Relaxed structures from a DFT study of these cases:
- W in place of one Si atom in the top plane of the Si-terminated TaSi2(10-12) surface
- W in place of one Si atom 0.4 Å below the Si-terminated TaSi2(10-12) surface
- W in place of one Si atom 1.9 Å below the Si-terminated TaSi2(10-12) surface
- W in place of one Si atom 4.2 Å below the Si-terminated TaSi2(10-12) surface

They can include metastable forms, forms that only their symmetry keeps from distorting, and reference structures, such as a clean host or a free molecule. Many lattices were held, and may come from another functional. Learned potentials proposed many of the starting structures, and made any amorphous part.

A slab (51 Si, 24 Ta and 1 W atoms), relaxed in rev-vdW-DF2 with the first 24 atoms held:
76
Lattice="9.6002 0 0 0 10.607 0 0 0 23.9" pbc="T T F"
Si 1.147 6.573 5.538
Si 5.947 6.573 5.538
Si 3.547 10.157 5.5
Si 8.347 10.157 5.5
Si 2.4 2.47 5.988
Si 7.2 2.47 5.988
Si 3.654 5.536 6.361
Si 8.454 5.536 6.361
Ta 1.2 9.047 6.38
Ta 6 9.047 6.38
Ta 0 1.433 6.81
Ta 4.8 1.433 6.81
Ta 1.2 4.425 7.24
Ta 6 4.425 7.24
Si 3.654 7.937 7.259
Si 8.454 7.937 7.259
Si 2.4 0.395 7.632
Si 7.2 0.395 7.632
Si 3.547 3.315 8.12
Si 8.347 3.315 8.12
Si 1.147 6.899 8.082
Si 5.947 6.899 8.082
Si 0 9.819 8.569
Si 4.8 9.819 8.569
Si 1.257 2.257 8.922
Si 6.057 2.262 8.926
Ta 3.588 5.787 8.979
Ta 8.388 5.787 8.978
Ta 2.391 8.768 9.411
Ta 7.19 8.772 9.417
Ta 3.597 1.159 9.82
Ta 8.397 1.16 9.85
Si 1.244 4.665 9.826
Si 6.042 4.673 9.823
Si 4.789 7.752 10.213
Si 9.589 7.756 10.212
Si 1.136 0.041 10.732
Si 5.929 0.046 10.73
Si 3.561 3.648 10.686
Si 8.349 3.658 10.679
Si 2.377 6.578 11.152
Si 7.175 6.582 11.151
Ta 1.239 2.522 11.536
Ta 6.012 2.535 11.549
Si 3.638 9.624 11.559
Si 8.443 9.633 11.582
Ta 4.798 5.574 11.965
Ta 9.594 5.586 11.966
Si 3.675 1.404 12.406
Ta 1.168 8.513 12.419
Ta 5.961 8.507 12.422
Si 8.458 1.433 12.453
Si 2.379 4.562 12.749
Si 7.163 4.522 12.764
Si 3.499 7.389 13.295
Si 8.336 7.438 13.287
Si 1.171 0.337 13.432
Si 5.976 0.353 13.372
Si 9.585 3.388 13.602
Si 4.812 3.281 13.786
Ta 3.574 9.856 14.135
Ta 8.386 9.911 14.174
Si 5.948 6.424 14.334
Ta 2.381 2.381 14.416
Si 1.154 6.277 14.424
Ta 7.189 2.346 14.491
Ta 3.524 5.185 14.943
Ta 8.362 5.231 14.903
Si 1.214 8.785 15.044
Si 5.989 8.884 15.066
Si 4.848 1.284 15.344
Si 9.574 1.355 15.53
Si 5.924 4.347 15.729
Si 3.87 7.639 15.7
Si 8.548 7.681 15.701
W 0.799 3.703 15.891

A slab (51 Si, 24 Ta and 1 W atoms), relaxed in rev-vdW-DF2 with the first 24 atoms held:
76
Lattice="9.6002 0 0 0 10.607 0 0 0 23.9" pbc="T T F"
Si 1.147 6.573 5.538
Si 5.947 6.573 5.538
Si 3.547 10.157 5.5
Si 8.347 10.157 5.5
Si 2.4 2.47 5.988
Si 7.2 2.47 5.988
Si 3.654 5.536 6.361
Si 8.454 5.536 6.361
Ta 1.2 9.047 6.38
Ta 6 9.047 6.38
Ta 0 1.433 6.81
Ta 4.8 1.433 6.81
Ta 1.2 4.425 7.24
Ta 6 4.425 7.24
Si 3.654 7.937 7.259
Si 8.454 7.937 7.259
Si 2.4 0.395 7.632
Si 7.2 0.395 7.632
Si 3.547 3.315 8.12
Si 8.347 3.315 8.12
Si 1.147 6.899 8.082
Si 5.947 6.899 8.082
Si 0 9.819 8.569
Si 4.8 9.819 8.569
Si 1.256 2.268 8.927
Si 6.049 2.267 8.93
Ta 3.59 5.791 8.979
Ta 8.387 5.792 8.981
Ta 2.391 8.77 9.413
Ta 7.193 8.768 9.41
Ta 3.596 1.162 9.824
Ta 8.398 1.16 9.818
Si 1.247 4.677 9.822
Si 6.04 4.679 9.829
Si 0.002 7.748 10.243
Si 4.791 7.755 10.221
Si 1.133 0.049 10.716
Si 5.933 0.051 10.719
Si 8.347 3.649 10.686
Si 3.554 3.655 10.693
Si 2.372 6.591 11.16
Si 7.182 6.576 11.163
Ta 1.198 2.539 11.548
Ta 6 2.547 11.546
Si 3.653 9.635 11.555
Si 8.452 9.638 11.556
Ta 0.003 5.557 11.953
Ta 4.803 5.56 11.993
Si 3.677 1.425 12.413
Si 8.438 1.452 12.394
Ta 5.976 8.517 12.411
Ta 1.18 8.537 12.474
Si 2.379 4.515 12.784
Si 7.196 4.504 12.792
Si 1.139 0.401 13.29
Si 5.938 0.367 13.344
Si 3.506 7.426 13.308
Si 8.329 7.409 13.292
Si 0.005 3.199 13.818
Si 4.823 3.262 13.822
Ta 3.552 9.899 14.138
Ta 8.367 9.956 14.129
Si 1.208 6.347 14.245
Si 6.007 6.43 14.307
Ta 2.404 2.293 14.455
Ta 7.236 2.281 14.513
Ta 3.616 5.239 14.92
Ta 8.438 5.214 14.921
Si 6.024 8.924 15.059
Si 1.152 9.325 15.281
Si 4.866 1.279 15.37
W 0.139 1.153 15.529
Si 8.972 7.681 15.64
Si 1.204 4.309 15.735
Si 6 4.356 15.718
Si 3.96 7.678 15.693

A slab (51 Si, 24 Ta and 1 W atoms), relaxed in rev-vdW-DF2 with the first 24 atoms held:
76
Lattice="9.6002 0 0 0 10.607 0 0 0 23.9" pbc="T T F"
Si 1.147 6.573 5.538
Si 5.947 6.573 5.538
Si 3.547 10.157 5.5
Si 8.347 10.157 5.5
Si 2.4 2.47 5.988
Si 7.2 2.47 5.988
Si 3.654 5.536 6.361
Si 8.454 5.536 6.361
Ta 1.2 9.047 6.38
Ta 6 9.047 6.38
Ta 0 1.433 6.81
Ta 4.8 1.433 6.81
Ta 1.2 4.425 7.24
Ta 6 4.425 7.24
Si 3.654 7.937 7.259
Si 8.454 7.937 7.259
Si 2.4 0.395 7.632
Si 7.2 0.395 7.632
Si 3.547 3.315 8.12
Si 8.347 3.315 8.12
Si 1.147 6.899 8.082
Si 5.947 6.899 8.082
Si 0 9.819 8.569
Si 4.8 9.819 8.569
Si 1.255 2.258 8.899
Si 6.055 2.268 8.938
Ta 3.593 5.787 8.986
Ta 8.387 5.784 8.981
Ta 2.391 8.77 9.413
Ta 7.187 8.772 9.412
Ta 3.592 1.167 9.831
Ta 8.402 1.162 9.821
Si 1.251 4.667 9.83
Si 6.041 4.678 9.832
Si 4.789 7.76 10.215
Si 9.589 7.752 10.214
Si 1.127 0.033 10.724
Si 5.931 0.066 10.718
Si 8.365 3.635 10.722
Si 3.55 3.657 10.704
Si 2.393 6.575 11.162
Si 7.174 6.575 11.161
Ta 1.241 2.497 11.492
Ta 5.991 2.559 11.563
Si 3.647 9.65 11.555
Si 8.45 9.645 11.558
Ta -0.001 5.618 11.963
Ta 4.805 5.568 11.983
Si 8.474 1.455 12.416
Ta 1.178 8.521 12.417
Ta 5.974 8.523 12.404
Si 3.646 1.465 12.455
Si 2.343 4.529 12.809
Si 7.215 4.522 12.838
Si 5.966 0.362 13.347
Si 3.529 7.429 13.286
Si 8.303 7.425 13.32
Si 1.176 0.38 13.363
W 0.005 3.46 13.732
Si 4.797 3.317 13.804
Ta 3.572 9.888 14.134
Ta 8.363 9.901 14.131
Si 1.179 6.447 14.335
Si 5.98 6.438 14.321
Ta 7.214 2.32 14.483
Ta 2.376 2.383 14.558
Ta 3.592 5.279 14.945
Si 6.008 8.927 15.049
Si 1.225 8.962 15.046
Ta 8.372 5.332 15.069
Si 0.027 1.331 15.322
Si 4.812 1.29 15.343
Si 5.94 4.371 15.744
Si 3.954 7.707 15.698
Si 8.736 7.794 15.729
Si 1.194 4.463 15.845

A slab (51 Si, 24 Ta and 1 W atoms), relaxed in rev-vdW-DF2 with the first 24 atoms held:
76
Lattice="9.6002 0 0 0 10.607 0 0 0 23.9" pbc="T T F"
Si 1.147 6.573 5.538
Si 5.947 6.573 5.538
Si 3.547 10.157 5.5
Si 8.347 10.157 5.5
Si 2.4 2.47 5.988
Si 7.2 2.47 5.988
Si 3.654 5.536 6.361
Si 8.454 5.536 6.361
Ta 1.2 9.047 6.38
Ta 6 9.047 6.38
Ta 0 1.433 6.81
Ta 4.8 1.433 6.81
Ta 1.2 4.425 7.24
Ta 6 4.425 7.24
Si 3.654 7.937 7.259
Si 8.454 7.937 7.259
Si 2.4 0.395 7.632
Si 7.2 0.395 7.632
Si 3.547 3.315 8.12
Si 8.347 3.315 8.12
Si 1.147 6.899 8.082
Si 5.947 6.899 8.082
Si 0 9.819 8.569
Si 4.8 9.819 8.569
Si 1.254 2.266 8.937
Si 6.045 2.263 8.939
Ta 3.586 5.792 8.979
Ta 8.384 5.786 8.97
Ta 2.381 8.789 9.414
Ta 7.178 8.764 9.354
Ta 3.596 1.163 9.833
Si 1.235 4.678 9.827
Si 6.035 4.681 9.828
Ta 8.382 1.176 9.851
Si 4.777 7.762 10.213
Si 9.56 7.793 10.216
Si 1.071 0.055 10.744
Si 5.96 0.05 10.737
Si 3.546 3.661 10.698
Si 8.34 3.664 10.709
Si 2.369 6.578 11.144
Si 7.188 6.604 11.14
Ta 1.206 2.555 11.561
Ta 5.997 2.561 11.559
Si 3.628 9.659 11.557
W 8.285 9.605 11.745
Ta 4.791 5.578 11.978
Ta 9.594 5.57 11.981
Si 3.669 1.447 12.443
Ta 1.151 8.51 12.414
Ta 5.918 8.504 12.444
Si 8.44 1.481 12.481
Si 2.381 4.533 12.791
Si 7.167 4.533 12.802
Si 3.481 7.421 13.302
Si 8.304 7.452 13.305
Si 1.16 0.364 13.409
Si 6.012 0.382 13.41
Si 0.002 3.319 13.804
Si 4.796 3.304 13.811
Ta 3.577 9.904 14.135
Si 1.184 6.452 14.317
Si 5.975 6.461 14.336
Ta 8.379 9.941 14.348
Ta 2.4 2.348 14.494
Ta 7.184 2.38 14.539
Ta 3.587 5.277 14.93
Ta 8.398 5.292 14.919
Si 1.237 8.916 15.084
Si 5.975 8.924 15.107
Si 4.842 1.323 15.365
Si 0.062 1.373 15.377
Si 1.18 4.381 15.71
Si 5.956 4.391 15.722
Si 3.916 7.709 15.706
Si 8.715 7.703 15.718
